Cs2HfPCl (P-6m2)

Cs2HfPCl was built from Cs2TiPCl (P-6m2; itself a randomly generated crystal) by replacing Ti by Hf.

VASP relaxed the cell in r2SCAN, with PBE PAW potentials (P, Cl, Cs_sv, Hf_pv), a 450 eV cutoff, Gaussian smearing of 0.1 eV. That geometry also served for revTPSS (VASP). A copy was also relaxed with PBEsol (VASP) and the machine-learned potential PET-OMat-S.

Computing times, on virtual CPUs of a shared Intel Xeon server
Method | k-points | One run
r2SCAN (VASP) | 10×10×3 | not given
r2SCAN (GPAW) | 10×10×3 | 1.9 min on 4 CPUs
PBEsol (VASP) | 10×10×3 | not given
revTPSS (VASP) | 10×10×3 | not given
HSE06 (VASP) | 6×6×2 | not given
PET-OMat-S | n/a | under 1 s on 1 CPU
One run is the wall time to compute the 5-atom cell from scratch, at fixed geometry with those k-points, plus any analysis of its bands, orbitals and charges, which differs between methods.

The formation energy's elemental references include orthorhombic P.

Band gap (eV): r2SCAN gives 0.10, PBEsol gives 0.00, revTPSS gives 0.00
Formation energy (eV/atom): r2SCAN gives −0.898, PBEsol gives −0.722, PET-OMat-S gives −0.801
Volume per atom (Å³): r2SCAN gives 40.04, PBEsol gives 38.43, PET-OMat-S gives 39.93
Bulk modulus (GPa): PET-OMat-S gives 27

At 0 K, PET-OMat-S finds a vibration that is very soft or unstable.

The crystal is hexagonal (P-6m2). Its primitive cell in extended XYZ format, in Å:
5
Lattice="4.414 0 0 -2.207 3.8226 0 0 0 11.8648" pbc="T T T"
P 0 0 5.932
Cl 0 2.548 0
Hf 2.207 1.274 5.932
Cs 0 0 9.588
Cs 0 0 2.277